Relaxed crystal structures

TaMnSi (P-62m), no spin, relaxed in PBE:
{"group": "P-62m", "cell": {"a": 6.351, "c": 3.521}, "sites": [["Ta", "3g", 0.5862, 0, 0.5], ["Mn", "3f", 0.2439, 0, 0], ["Si", "2c", "1/3", "2/3", 0], ["Si", "1b", 0, 0, 0.5]]}

Ru2TaSi (Fm-3m), relaxed in PBE:
{"group": "Fm-3m", "cell": {"a": 6.132}, "sites": [["Ta", "4a", 0, 0, 0], ["Si", "4b", 0.5, 0.5, 0.5], ["Ru", "8c", 0.25, 0.25, 0.25]]}

Mn2TaSi (Fm-3m), relaxed in PBE:
{"group": "Fm-3m", "cell": {"a": 5.87}, "sites": [["Ta", "4a", 0, 0, 0], ["Si", "4b", 0.5, 0.5, 0.5], ["Mn", "8c", 0.25, 0.25, 0.25]]}

Ta2SiB2 (P4/mbm), relaxed in PBE:
{"group": "P4/mbm", "cell": {"a": 5.84, "c": 3.38}, "sites": [["Ta", "4h", 0.1837, 0.6837, 0.5], ["B", "4g", 0.3931, 0.8931, 0], ["Si", "2a", 0, 0, 0]]}

Ru2TaSi (I4/mmm), relaxed in PBE:
{"group": "I4/mmm", "cell": {"a": 4.148, "c": 6.721}, "sites": [["Ta", "2a", 0, 0, 0], ["Si", "2b", 0, 0, 0.5], ["Ru", "4d", 0, 0.5, 0.25]]}

Ta4Fe5Si3 (Amm2), relaxed in PBE:
{"group": "Amm2", "cell": {"a": 7.89, "b": 4.8, "c": 8.35}, "sites": [["Ta", "4c", 0.1875, 0, 0.3333], ["Ta", "4c", 0.3141, 0, 0.6664], ["Si", "4c", 0.2521, 0, 0.0038], ["Si", "2a", 0, 0, 0.8192], ["Fe", "4d", 0, 0.2492, 0.0788], ["Fe", "2b", 0.5, 0, 0.1706], ["Fe", "4e", 0.5, 0.2556, 0.9146]]}

Ta4Fe5Si3 (Amm2), no spin, relaxed in PBE:
{"group": "Amm2", "cell": {"a": 7.72, "b": 4.844, "c": 8.349}, "sites": [["Ta", "4c", 0.1925, 0, 0.3333], ["Ta", "4c", 0.3165, 0, 0.6642], ["Si", "4c", 0.2557, 0, 0.0051], ["Si", "2a", 0, 0, 0.819], ["Fe", "4d", 0, 0.2481, 0.0786], ["Fe", "2b", 0.5, 0, 0.1727], ["Fe", "4e", 0.5, 0.2523, 0.9151]]}

TaRu3Si (Cmcm), relaxed in PBE:
{"group": "Cmcm", "cell": {"a": 4.001, "b": 18.218, "c": 3.965}, "sites": [["Ta", "4c", 0, 0.3488, 0.25], ["Si", "4c", 0, 0.15, 0.25], ["Ru", "4c", 0, 0.7559, 0.25], ["Ru", "4c", 0, 0.9542, 0.25], ["Ru", "4c", 0, 0.5548, 0.25]]}
